Relaxed point defects in SrGa2O4 (Pnma)

Each is one defect in a periodic cell, named by the atoms that it adds and removes. Nearby atoms may have rearranged, and its site needn't be the most stable one. Unless it was free, the lattice is the bulk crystal's, which may come from another functional.

Ga in place of one O atom (Ga33O63Sr16, charge +1), loosely relaxed in r2SCAN:
112
Lattice="-9.3936 -6.0507 0 9.3936 -6.0507 0 0 -6.0507 10.8253" pbc="T T T"
O 1.074 -9.848 0.185
O 1.225 -6.885 0.176
O -8.317 -6.797 0.199
O 1.03 -3.721 0.183
O 4.009 -3.812 0.742
O 4.02 -9.818 0.771
O -5.378 -6.805 0.788
O 4.116 -6.797 0.902
Ga -0.722 -9.829 1.139
Ga -0.739 -6.802 1.106
Ga -0.738 -3.745 1.117
Ga -4.057 -8.291 1.211
Ga 5.341 -8.312 1.218
Ga 8.64 -6.79 1.157
Ga -4.079 -5.277 1.155
Ga 5.354 -5.289 1.214
O -2.778 -9.81 1.645
O -2.774 -6.785 1.613
O -2.777 -3.772 1.616
Sr 2.289 -11.343 1.705
Sr -7.1 -8.317 1.675
Sr 2.341 -8.34 1.711
O 6.657 -6.8 1.679
Sr 2.292 -5.273 1.797
O -0.201 -8.301 2.323
O -0.229 -5.298 2.281
O -0.215 -11.333 2.357
O -0.223 -2.258 2.355
O -4.922 -8.324 3.055
O 4.485 -8.344 3.12
O -4.933 -5.287 3.072
O 4.481 -5.272 3.102
Sr -2.405 -11.345 3.748
Sr -2.398 -8.316 3.722
Sr -2.42 -5.287 3.7
O 1.917 -12.857 3.812
O 1.916 -9.837 3.81
Sr 6.985 -8.322 3.761
O 1.925 -6.804 3.79
O 1.91 -3.785 3.794
Ga -8.782 -8.326 4.216
Ga 0.63 -8.311 4.214
Ga 0.604 -5.297 4.242
Ga 0.619 -11.34 4.258
Ga -5.43 -9.834 4.299
Ga 3.943 -9.844 4.316
Ga -5.432 -6.804 4.268
Ga 3.961 -6.814 4.305
O -0.687 -12.854 4.627
O -0.688 -9.826 4.602
O -0.689 -6.795 4.58
O -0.693 -3.804 4.595
O -3.627 -9.829 5.236
O -3.642 -6.798 5.192
O 5.755 -6.809 5.248
O 5.751 -9.85 5.265
O -5.754 -11.356 5.591
O 3.631 -11.348 5.609
O -5.745 -8.33 5.564
O 3.633 -8.334 5.616
O 0.672 -14.399 6.172
O 0.659 -11.333 6.236
O 0.69 -8.298 6.164
O 0.683 -5.311 6.187
Ga 5.473 -11.357 6.515
Ga -3.96 -11.344 6.53
Ga -0.682 -9.794 6.534
Ga -3.929 -8.318 6.498
Ga 5.436 -8.325 6.53
Ga -0.609 -6.804 6.534
Ga -0.66 -12.881 6.572
Ga 8.768 -9.847 6.555
O -1.956 -14.401 6.989
Sr 2.401 -12.921 6.972
O -1.944 -11.329 7.028
O -1.935 -8.285 6.958
O -1.899 -5.295 7.012
Sr -7.001 -9.866 7.065
Sr 2.368 -9.824 7.098
Sr 2.412 -6.813 7.099
O 5.039 -12.864 7.717
O -4.494 -9.819 7.741
O -4.483 -12.87 7.759
O 4.902 -9.862 7.799
O 0.047 -12.977 8.426
O 0.016 -9.615 8.402
O 0.208 -15.939 8.47
O 0.277 -6.8 8.499
O 2.649 -14.496 9.092
Sr -2.332 -12.859 9.108
Sr -2.389 -9.786 9.112
Sr 7.198 -9.811 9.124
Sr -2.136 -6.791 9.102
O -6.62 -11.377 9.203
O 2.819 -8.375 9.212
Ga 0.328 -11.149 9.385
Ga 4.428 -12.833 9.62
Ga -5.385 -9.83 9.636
Ga 0.724 -14.455 9.666
Ga -5.323 -12.829 9.658
Ga 2.352 -12.002 9.733
Ga -8.618 -11.351 9.724
Ga 4.278 -9.702 9.665
Ga 0.743 -8.272 9.754
O -4.033 -11.332 10.021
O -3.983 -8.303 10.044
O -3.938 -14.335 10.074
O 5.547 -11.299 10.069
O -1.103 -11.339 10.598
O -1.037 -17.385 10.668
O -1.021 -14.341 10.66
O -1.084 -8.294 10.671

Ga in place of one O atom (Ga33O63Sr16, charge +3), loosely relaxed in r2SCAN:
112
Lattice="-9.3936 -6.0507 0 9.3936 -6.0507 0 0 -6.0507 10.8253" pbc="T T T"
O 1.042 -9.83 0.175
O -8.353 -6.807 0.176
O 1.06 -6.81 0.166
O 1.059 -3.775 0.167
O 4.031 -9.839 0.813
O -5.362 -6.801 0.813
O 4.013 -6.807 0.801
O 4.013 -3.783 0.801
Ga -0.786 -9.814 1.085
Ga -4.055 -8.322 1.142
Ga 5.338 -8.318 1.143
Ga -0.74 -6.802 1.122
Ga 8.606 -6.821 1.086
Ga -4.045 -5.295 1.135
Ga 5.304 -5.295 1.144
Ga -0.741 -3.783 1.122
Sr 2.278 -11.345 1.617
O -2.796 -9.829 1.602
O -2.782 -6.804 1.63
O 6.596 -6.81 1.603
O -2.783 -3.784 1.63
Sr -7.11 -8.315 1.674
Sr 2.283 -8.324 1.673
Sr 2.277 -5.294 1.681
O -0.358 -11.343 2.275
O -0.207 -5.293 2.344
O -0.228 -8.33 2.35
O -0.23 -2.256 2.351
O -4.889 -8.369 3.056
O 4.504 -8.273 3.055
O -4.926 -5.295 3.141
O 4.411 -5.295 3.083
O 1.808 -12.766 3.747
Sr -2.602 -11.345 3.703
O 1.811 -9.924 3.749
Sr -2.388 -8.322 3.711
Sr 7.003 -8.32 3.712
Sr -2.351 -5.295 3.683
O 1.915 -6.831 3.803
O 1.914 -3.758 3.805
Ga 0.197 -11.345 4.053
Ga 4.197 -9.69 4.225
Ga -8.802 -8.345 4.237
Ga 0.594 -8.295 4.238
Ga -5.193 -6.95 4.225
Ga -5.484 -9.856 4.307
Ga 3.91 -6.784 4.303
Ga 0.632 -5.294 4.252
O -0.781 -12.852 4.643
O -0.781 -9.839 4.644
O -0.684 -6.81 4.641
O -0.685 -3.781 4.641
Ga 2.489 -11.348 4.901
O -3.663 -9.815 5.244
O 5.73 -6.827 5.243
O 5.778 -9.905 5.264
O -3.612 -6.739 5.264
O -5.776 -11.346 5.6
O 3.644 -8.371 5.567
O -5.749 -8.269 5.568
O 0.884 -11.345 6.038
O 0.699 -14.336 6.187
O 0.699 -8.354 6.188
O 0.706 -5.294 6.21
Ga -3.957 -11.347 6.538
Ga -0.628 -12.891 6.599
Ga 5.655 -11.348 6.637
Ga -0.628 -9.799 6.6
Ga 8.811 -9.825 6.604
Ga -3.93 -8.336 6.563
Ga 5.46 -8.307 6.562
Ga -0.582 -6.815 6.603
O -1.914 -14.385 7.03
O -1.834 -11.346 7.009
O -1.913 -8.307 7.031
Sr -6.969 -9.835 7.099
Sr 2.424 -6.806 7.098
O -1.861 -5.295 7.076
Sr 2.427 -12.934 7.281
Sr 2.427 -9.759 7.282
O -4.462 -12.857 7.745
O 4.936 -12.828 7.716
O 4.935 -9.865 7.715
O -4.462 -9.835 7.745
O 0.244 -15.867 8.478
O 0.23 -12.844 8.468
O 0.23 -9.844 8.468
O 0.244 -6.823 8.479
Sr -2.283 -12.85 9.139
Sr -2.284 -9.841 9.139
O 2.797 -14.38 9.242
O -6.61 -11.345 9.217
O 2.794 -11.345 9.23
Sr 7.121 -9.82 9.151
O 2.796 -8.31 9.243
Sr -2.273 -6.82 9.152
Ga 0.736 -14.376 9.721
Ga -5.314 -12.85 9.664
Ga 4.097 -12.853 9.692
Ga -8.656 -11.345 9.693
Ga 0.727 -11.342 9.726
Ga -5.314 -9.837 9.665
Ga 4.098 -9.836 9.693
Ga 0.735 -8.31 9.723
O -4.009 -14.372 10.017
O -4.008 -11.345 10.019
O 5.391 -11.346 10.019
O -4.009 -8.318 10.017
O 8.324 -11.345 10.62
O -1.073 -14.355 10.652
O -1.067 -11.344 10.66
O -1.075 -8.333 10.653

Ga in place of one O atom (Ga33O63Sr16, charge +5), loosely relaxed in r2SCAN:
112
Lattice="-9.3936 -6.0507 0 9.3936 -6.0507 0 0 -6.0507 10.8253" pbc="T T T"
O 1.109 -9.838 0.166
O -8.284 -6.798 0.166
O 1.091 -6.82 0.183
O 1.092 -3.766 0.183
O 4.039 -9.828 0.82
O -5.353 -6.811 0.821
O 3.991 -6.809 0.76
O 3.992 -3.779 0.76
Ga 5.194 -5.295 0.99
Ga -0.681 -9.799 1.052
Ga -4.059 -8.305 1.142
Ga 5.332 -8.334 1.142
Ga -0.723 -6.802 1.132
Ga 8.712 -6.84 1.051
Ga -0.723 -3.783 1.131
Ga -4.037 -5.293 1.181
O -2.798 -9.801 1.475
O 6.595 -6.838 1.474
O -2.747 -6.813 1.624
O -2.748 -3.773 1.623
Sr 2.35 -11.344 1.652
Sr -7.08 -8.308 1.678
Sr 2.312 -8.329 1.677
Sr 2.267 -5.294 1.66
O -0.22 -11.345 2.326
O -0.223 -8.379 2.402
O -0.214 -5.293 2.356
O -0.223 -2.208 2.402
O -4.89 -8.35 3.092
O 4.503 -8.289 3.091
O -4.909 -5.294 3.095
O 4.43 -5.295 3.068
Sr -2.519 -11.344 3.165
Sr -2.394 -5.294 3.716
Sr -2.383 -8.367 3.754
Sr 7.01 -8.274 3.755
O 1.918 -6.795 3.761
O 1.917 -3.795 3.761
O 1.856 -12.85 3.867
O 1.856 -9.84 3.867
Ga 0.609 -11.345 4.041
Ga -5.533 -9.836 4.214
Ga -8.703 -8.395 4.219
Ga 0.69 -8.244 4.22
Ga 3.861 -6.802 4.215
Ga 0.605 -5.295 4.214
Ga 4.032 -9.826 4.288
Ga -5.362 -6.812 4.288
O -0.681 -6.845 4.638
O -0.679 -3.746 4.636
O -0.69 -12.605 4.942
O -0.689 -10.088 4.946
O 5.8 -9.809 5.245
O -3.593 -6.833 5.245
O -3.405 -12.661 5.354
O -3.404 -10.033 5.356
O -5.853 -11.344 5.527
Ga -2.023 -11.348 5.648
O 3.636 -11.345 5.577
O -5.658 -8.413 5.57
O 3.735 -8.228 5.57
O 0.765 -14.381 6.162
O 0.764 -8.31 6.163
O 0.688 -5.295 6.177
Ga 5.489 -11.346 6.54
Ga -4.363 -11.345 6.635
Ga 8.766 -9.918 6.592
Ga -3.916 -8.315 6.57
Ga 5.477 -8.327 6.569
Ga -0.627 -6.725 6.593
Ga -0.513 -13.179 6.847
Ga -0.513 -9.515 6.849
O -1.916 -5.295 7.039
O -1.899 -14.422 7.1
Sr 2.543 -12.893 7.07
Sr -7.021 -9.835 7.138
Sr 2.545 -9.797 7.073
O -1.9 -8.271 7.101
Sr 2.375 -6.805 7.138
O -1.436 -11.347 7.338
O 4.944 -12.872 7.726
O 4.946 -9.82 7.725
O -4.479 -12.86 7.751
O -4.479 -9.831 7.751
O 0.231 -15.877 8.47
O 0.4 -12.876 8.463
O 0.401 -9.814 8.465
O 0.232 -6.813 8.47
O 2.79 -11.345 9.149
O 2.802 -14.384 9.186
Sr -2.297 -12.855 9.24
O -6.597 -11.345 9.201
Sr -2.296 -9.836 9.24
Sr 7.116 -9.833 9.183
O 2.802 -8.306 9.186
Sr -2.277 -6.804 9.181
Ga 4.076 -12.878 9.626
Ga 4.075 -9.812 9.626
Ga 0.818 -14.385 9.724
Ga -5.327 -12.856 9.69
Ga -8.629 -11.343 9.689
Ga 0.826 -11.344 9.74
Ga -5.327 -9.834 9.69
Ga 0.821 -8.302 9.725
O 5.358 -11.344 9.937
O -4.021 -14.361 10.01
O -4.016 -11.345 10.04
O -4.021 -8.329 10.01
O -1.001 -11.344 10.644
O -1.005 -8.335 10.649
O -1.016 -17.396 10.661
O -1.005 -14.354 10.65

Ga in place of one O atom (Ga33O63Sr16, charge -1), loosely relaxed in r2SCAN:
112
Lattice="-9.3936 -6.0507 0 9.3936 -6.0507 0 0 -6.0507 10.8253" pbc="T T T"
O 1.051 -9.852 0.211
O 1.058 -6.882 0.211
O -8.341 -6.792 0.211
O 1.06 -3.708 0.215
O 4.006 -9.841 0.812
O -5.388 -6.796 0.812
O 4.09 -6.827 0.92
O 4.09 -3.76 0.919
Ga -0.75 -9.84 1.145
Ga -0.719 -6.83 1.102
Ga 8.645 -6.802 1.146
Ga -0.716 -3.764 1.105
Ga -4.065 -8.315 1.224
Ga 5.331 -8.323 1.223
Ga -4.096 -5.295 1.18
Ga 5.361 -5.295 1.198
O -2.784 -6.8 1.619
O -2.784 -3.788 1.619
Sr 2.271 -11.345 1.717
O -2.734 -9.817 1.692
Sr -7.09 -8.31 1.697
Sr 2.304 -8.33 1.692
O 6.661 -6.823 1.695
Sr 2.288 -5.296 1.714
O -0.239 -5.297 2.296
O -0.218 -11.346 2.372
O -0.219 -8.326 2.358
O -0.218 -2.265 2.36
O -4.914 -8.298 3.11
O 4.479 -8.342 3.109
O -4.944 -5.295 3.086
O 4.484 -5.294 3.119
Sr -2.399 -11.346 3.745
Sr -2.394 -8.318 3.741
Sr 6.999 -8.324 3.743
Sr -2.41 -5.295 3.693
O 1.917 -12.858 3.815
O 1.917 -9.836 3.814
O 1.919 -6.802 3.779
O 1.919 -3.79 3.78
Ga -8.77 -8.329 4.224
Ga 0.625 -8.313 4.223
Ga 0.614 -5.295 4.227
Ga 0.623 -11.346 4.271
Ga -5.427 -9.833 4.296
Ga 3.958 -9.841 4.303
Ga -5.432 -6.798 4.306
Ga 3.966 -6.808 4.294
O -0.681 -12.859 4.633
O -0.682 -9.836 4.633
O -0.683 -6.795 4.597
O -0.683 -3.8 4.599
O -3.622 -9.831 5.235
O 5.763 -9.849 5.188
O -3.629 -6.79 5.188
O 5.77 -6.809 5.234
O -5.749 -11.346 5.591
O 3.628 -11.346 5.622
O -5.747 -8.329 5.591
O 3.645 -8.311 5.589
O 0.696 -14.401 6.175
O 0.685 -11.346 6.244
O 0.697 -8.292 6.174
O 0.695 -5.297 6.18
Ga -3.95 -11.345 6.535
Ga 5.485 -11.343 6.517
Ga -3.924 -8.314 6.51
Ga 5.467 -8.322 6.51
Ga -0.653 -12.887 6.575
Ga -0.654 -9.808 6.576
Ga 8.78 -9.847 6.569
Ga -0.612 -6.799 6.565
O -1.927 -14.394 6.962
O -1.934 -11.347 7.032
O -1.926 -8.299 6.962
O -1.888 -5.296 7.004
Sr 2.406 -12.933 7.065
Sr -6.984 -9.86 7.09
Sr 2.405 -9.765 7.063
Sr 2.411 -6.785 7.092
O -4.47 -12.853 7.741
O 5.045 -12.879 7.694
O -4.469 -9.835 7.74
O 5.039 -9.808 7.693
O 0.019 -13.009 8.432
O 0.021 -9.688 8.432
O 0.209 -15.917 8.484
O 0.216 -6.783 8.484
Sr -2.366 -12.886 9.124
Sr -2.366 -9.808 9.125
Sr 7.155 -9.839 9.133
Sr -2.226 -6.808 9.13
O 2.696 -14.585 9.159
O -6.639 -11.346 9.214
O 2.707 -8.112 9.166
Ga 0.395 -11.349 9.41
Ga 2.642 -11.351 9.478
Ga 0.754 -14.414 9.718
Ga 4.214 -12.951 9.673
Ga -5.383 -12.819 9.67
Ga -8.646 -11.348 9.721
Ga -5.385 -9.861 9.669
Ga 4.187 -9.719 9.674
Ga 0.754 -8.285 9.721
O -4.047 -11.345 10.036
O -4.012 -14.351 10.061
O 5.597 -11.359 10.133
O -4.011 -8.341 10.061
O -1.106 -11.348 10.595
O -1.083 -14.383 10.67
O 8.351 -11.348 10.673
O -1.082 -8.313 10.673

Ga in place of one O atom (Ga33O63Sr16, charge -3), loosely relaxed in r2SCAN:
112
Lattice="-9.3936 -6.0507 0 9.3936 -6.0507 0 0 -6.0507 10.8253" pbc="T T T"
O 1.083 -9.852 0.207
O -8.312 -6.789 0.207
O 1.051 -6.795 0.206
O 1.051 -3.792 0.206
O 4.018 -9.781 0.783
O -5.375 -6.86 0.782
O 4.019 -6.776 0.774
O 4.019 -3.813 0.774
Ga -0.747 -9.847 1.119
Ga -4.049 -8.336 1.145
Ga 5.344 -8.305 1.145
Ga -0.768 -6.813 1.119
Ga 8.647 -6.793 1.119
Ga -3.964 -5.296 1.13
Ga -0.769 -3.776 1.119
Ga 5.332 -5.295 1.153
O -2.721 -6.867 1.533
O -2.722 -3.723 1.535
O -2.797 -9.851 1.588
O 6.596 -6.79 1.588
Sr -7.111 -8.343 1.657
Sr 2.283 -8.296 1.657
Sr 2.298 -5.294 1.692
Sr 2.351 -11.346 1.805
O -0.367 -11.345 2.287
O -0.342 -8.276 2.292
O -0.235 -5.294 2.342
O -0.342 -2.314 2.291
O -4.543 -5.297 2.87
O -4.844 -8.436 3.045
O 4.549 -8.203 3.045
O 4.467 -5.295 3.101
O 1.556 -13.005 3.416
O 1.554 -9.686 3.417
Sr -2.401 -11.346 3.716
Sr -2.38 -8.352 3.7
Sr 7.014 -8.288 3.7
O 1.935 -6.775 3.769
Sr -2.37 -5.294 3.819
O 1.936 -3.813 3.769
Ga 4.187 -9.678 4.189
Ga -8.805 -8.316 4.212
Ga 0.587 -8.322 4.212
Ga -5.21 -6.961 4.188
Ga 0.666 -5.293 4.22
Ga 0.679 -11.345 4.345
Ga -5.445 -9.878 4.34
Ga 3.947 -6.764 4.34
O -0.655 -6.819 4.611
O -0.655 -3.768 4.611
O -0.741 -12.832 4.688
O -0.741 -9.858 4.689
Ga 2.987 -11.343 5.077
O -3.589 -9.864 5.259
O 5.88 -9.734 5.276
O -3.517 -6.906 5.277
O 5.805 -6.778 5.259
O -5.747 -11.346 5.64
O -5.728 -8.465 5.649
O 3.666 -8.175 5.651
O 0.684 -14.385 6.204
O 0.683 -8.306 6.204
O 0.761 -5.295 6.17
O 0.47 -11.345 6.502
Ga 4.998 -11.345 6.514
Ga -3.949 -8.354 6.547
Ga 5.446 -8.289 6.547
Ga -0.689 -12.86 6.621
Ga -3.924 -11.348 6.571
Ga -0.691 -9.832 6.621
Ga 8.814 -9.848 6.582
Ga -0.579 -6.793 6.582
O -1.892 -14.361 7.093
Sr -6.965 -9.856 7.136
O -1.895 -8.332 7.092
Sr 2.429 -6.786 7.137
O -1.758 -5.295 7.057
Sr 2.323 -12.935 7.225
O -2.03 -11.347 7.156
Sr 2.322 -9.756 7.225
O -4.471 -12.85 7.798
O 4.908 -12.929 7.799
O -4.472 -9.842 7.798
O 4.908 -9.761 7.8
O 0.294 -15.889 8.498
O 0.293 -6.802 8.498
O 0.215 -12.9 8.573
O 0.215 -9.79 8.573
Sr 7.132 -9.851 9.083
Sr -2.262 -6.789 9.082
Sr -2.288 -12.872 9.178
O -6.587 -11.345 9.228
O 2.779 -11.345 9.225
Sr -2.288 -9.821 9.177
O 2.789 -14.378 9.263
O 2.79 -8.312 9.263
Ga 0.736 -14.398 9.745
Ga -5.314 -12.865 9.679
Ga 4.109 -12.856 9.652
Ga -8.625 -11.347 9.74
Ga 0.731 -11.343 9.728
Ga -5.314 -9.821 9.679
Ga 4.109 -9.83 9.652
Ga 0.734 -8.293 9.745
O -3.977 -14.389 10.03
O -3.995 -11.345 10.043
O 5.41 -11.344 10.005
O -3.978 -8.3 10.03
O -1.055 -14.418 10.607
O 8.336 -11.346 10.583
O -1.057 -8.274 10.607
O -1.074 -11.346 10.651

Ga in place of one O atom (Ga33O63Sr16, charge +2, atomic moments summing to 0.8 μB), loosely relaxed in r2SCAN:
112
Lattice="-9.3936 -6.0507 0 9.3936 -6.0507 0 0 -6.0507 10.8253" pbc="T T T"
O 1.037 -9.831 0.175
O -8.357 -6.809 0.177
O 1.063 -6.813 0.166
O 1.062 -3.775 0.167
O 4.026 -9.82 0.809
O -5.367 -6.819 0.809
O 4.004 -6.806 0.801
O 4.004 -3.782 0.801
Ga -0.794 -9.82 1.082
Ga -0.746 -6.805 1.117
Ga 8.597 -6.819 1.082
Ga 5.297 -5.295 1.144
Ga -0.747 -3.784 1.117
Ga -4.064 -8.322 1.151
Ga 5.329 -8.318 1.151
Ga -4.05 -5.295 1.171
Sr 2.282 -11.345 1.589
O -2.812 -9.826 1.593
O -2.771 -6.815 1.617
O 6.581 -6.814 1.594
O -2.772 -3.773 1.617
Sr -7.116 -8.317 1.686
Sr 2.276 -8.323 1.686
Sr 2.274 -5.294 1.682
O -0.427 -11.345 2.262
O -0.264 -8.32 2.332
O -0.212 -5.294 2.34
O -0.265 -2.268 2.332
O -4.896 -8.361 3.087
O 4.495 -8.281 3.087
O -4.826 -5.294 3.074
O 4.412 -5.294 3.088
O 1.641 -12.747 3.638
O 1.646 -9.942 3.639
Sr -2.589 -11.346 3.695
Sr -2.4 -8.325 3.711
Sr 6.992 -8.315 3.712
Sr -2.349 -5.294 3.685
O 1.906 -6.832 3.8
O 1.907 -3.757 3.8
Ga 0.206 -11.343 4.037
Ga -8.821 -8.322 4.221
Ga 0.575 -8.318 4.222
Ga 0.632 -5.293 4.25
Ga -5.475 -9.857 4.321
Ga 4.188 -9.695 4.297
Ga -5.202 -6.949 4.299
Ga 3.917 -6.781 4.321
O -0.687 -6.813 4.641
O -0.688 -3.778 4.641
O -0.807 -12.846 4.664
O -0.808 -9.844 4.666
Ga 2.55 -11.35 4.811
O 5.814 -9.885 5.293
O -3.631 -9.835 5.256
O -3.577 -6.756 5.292
O 5.761 -6.806 5.255
O -5.764 -11.345 5.608
O -5.716 -8.368 5.628
O 3.677 -8.274 5.626
O 0.915 -11.344 6.021
O 0.701 -14.341 6.176
O 0.701 -8.346 6.177
O 0.701 -5.293 6.205
Ga -3.938 -11.346 6.543
Ga -0.617 -12.888 6.6
Ga 5.668 -11.347 6.64
Ga -0.615 -9.802 6.602
Ga 8.812 -9.821 6.601
Ga -3.919 -8.355 6.575
Ga 5.472 -8.283 6.576
Ga -0.583 -6.817 6.601
O -1.812 -11.344 7.038
O -1.906 -14.381 7.055
Sr -6.972 -9.846 7.116
O -1.905 -8.308 7.056
Sr 2.422 -6.794 7.115
O -1.85 -5.293 7.092
Sr 2.435 -12.937 7.23
Sr 2.435 -9.755 7.23
O 4.934 -12.825 7.719
O 4.935 -9.866 7.719
O -4.442 -12.84 7.769
O -4.441 -9.849 7.768
O 0.25 -15.868 8.479
O 0.248 -12.845 8.466
O 0.249 -9.845 8.467
O 0.25 -6.824 8.479
O 2.799 -14.378 9.225
Sr -2.277 -12.848 9.151
O -6.603 -11.345 9.226
O 2.795 -11.346 9.212
Sr -2.277 -9.843 9.152
Sr 7.119 -9.821 9.154
O 2.799 -8.312 9.225
Sr -2.275 -6.818 9.154
Ga 0.747 -14.375 9.715
Ga -5.306 -12.851 9.672
Ga 4.088 -12.855 9.689
Ga -8.659 -11.347 9.694
Ga 0.747 -11.345 9.716
Ga -5.305 -9.837 9.672
Ga 4.088 -9.834 9.689
Ga 0.747 -8.314 9.717
O -4.01 -14.377 10.02
O -4.004 -11.345 10.049
O 5.382 -11.345 10.02
O -4.01 -8.314 10.019
O -1.066 -14.362 10.638
O 8.322 -11.346 10.596
O -1.067 -8.329 10.638
O -1.053 -11.346 10.653

Ga in place of one O atom (Ga33O63Sr16, charge +4, atomic moments summing to 0.7 μB), loosely relaxed in r2SCAN:
112
Lattice="-9.3936 -6.0507 0 9.3936 -6.0507 0 0 -6.0507 10.8253" pbc="T T T"
O 1.043 -9.827 0.173
O -8.351 -6.81 0.174
O 1.062 -6.809 0.157
O 1.062 -3.778 0.157
O 4.07 -9.873 0.829
O -5.323 -6.764 0.829
O 4.019 -6.808 0.796
O 4.019 -3.781 0.797
Ga -3.956 -5.294 1.001
Ga -0.779 -9.812 1.091
Ga -4.049 -8.327 1.136
Ga 5.345 -8.312 1.138
Ga -0.723 -6.799 1.122
Ga 8.615 -6.823 1.093
Ga 5.308 -5.295 1.135
Ga -0.724 -3.786 1.122
Sr 2.283 -11.344 1.592
O -2.791 -9.826 1.599
O -2.794 -6.783 1.64
O 6.602 -6.812 1.6
O -2.794 -3.805 1.641
Sr -7.099 -8.313 1.662
Sr 2.294 -8.325 1.661
Sr 2.28 -5.295 1.673
O -0.344 -11.342 2.294
O -0.209 -5.293 2.345
O -0.22 -8.329 2.356
O -0.223 -2.259 2.356
O -4.879 -8.401 3.045
O 4.514 -8.239 3.046
O 4.408 -5.295 3.079
O -5.215 -5.296 3.441
O 1.831 -12.814 3.739
Sr -2.619 -11.345 3.702
O 1.841 -9.874 3.743
Sr -2.377 -8.324 3.707
Sr 7.013 -8.318 3.71
Sr -2.367 -5.295 3.692
O 1.918 -6.825 3.802
O 1.917 -3.766 3.801
Ga 0.156 -11.348 4.083
Ga -8.795 -8.361 4.239
Ga 0.601 -8.281 4.239
Ga 0.63 -5.295 4.249
Ga -5.496 -9.883 4.302
Ga 4.206 -9.579 4.254
Ga -5.182 -7.061 4.255
Ga 3.899 -6.755 4.304
O -0.69 -6.805 4.64
O -0.691 -3.787 4.64
O -0.786 -12.858 4.663
Ga 2.486 -11.348 4.745
O -0.783 -9.837 4.663
O -3.672 -9.813 5.243
O 5.721 -6.827 5.245
O 5.768 -9.898 5.267
O -3.621 -6.744 5.267
O -5.783 -11.345 5.605
O 3.627 -8.359 5.585
O -5.766 -8.28 5.583
O 0.987 -11.346 5.967
O 0.693 -14.345 6.189
O 0.694 -8.349 6.189
O 0.703 -5.295 6.21
Ga -3.965 -11.344 6.538
Ga -0.65 -12.927 6.608
Ga -0.647 -9.77 6.608
Ga 8.812 -9.836 6.604
Ga -3.92 -8.343 6.578
Ga 5.468 -8.297 6.58
Ga -0.581 -6.808 6.604
Ga 5.669 -11.346 6.655
O -1.924 -14.396 7.036
O -1.807 -11.347 6.996
O -1.921 -8.299 7.035
Sr -6.979 -9.837 7.109
Sr 2.414 -6.804 7.109
O -1.86 -5.296 7.08
Sr 2.419 -12.925 7.269
Sr 2.42 -9.767 7.27
O -4.464 -12.856 7.74
O 4.931 -12.827 7.711
O 4.931 -9.864 7.713
O -4.462 -9.833 7.74
O 0.238 -15.868 8.48
O 0.231 -12.843 8.454
O 0.231 -9.848 8.455
O 0.238 -6.823 8.481
Sr -2.268 -12.855 9.125
Sr -2.268 -9.834 9.125
O 2.796 -14.379 9.243
O -6.606 -11.344 9.229
O 2.792 -11.345 9.224
Sr 7.122 -9.821 9.166
O 2.796 -8.31 9.244
Sr -2.271 -6.819 9.166
Ga 0.736 -14.378 9.719
Ga -5.315 -12.856 9.651
Ga 4.094 -12.85 9.689
Ga -8.663 -11.345 9.693
Ga 0.731 -11.343 9.72
Ga -5.315 -9.827 9.651
Ga 4.093 -9.838 9.69
Ga 0.735 -8.309 9.722
O -3.993 -11.344 9.946
O -4.012 -14.362 10.015
O 5.39 -11.345 10.012
O -4.011 -8.327 10.015
O 8.33 -11.345 10.636
O -1.074 -14.348 10.661
O -1.075 -11.344 10.663
O -1.074 -8.34 10.663
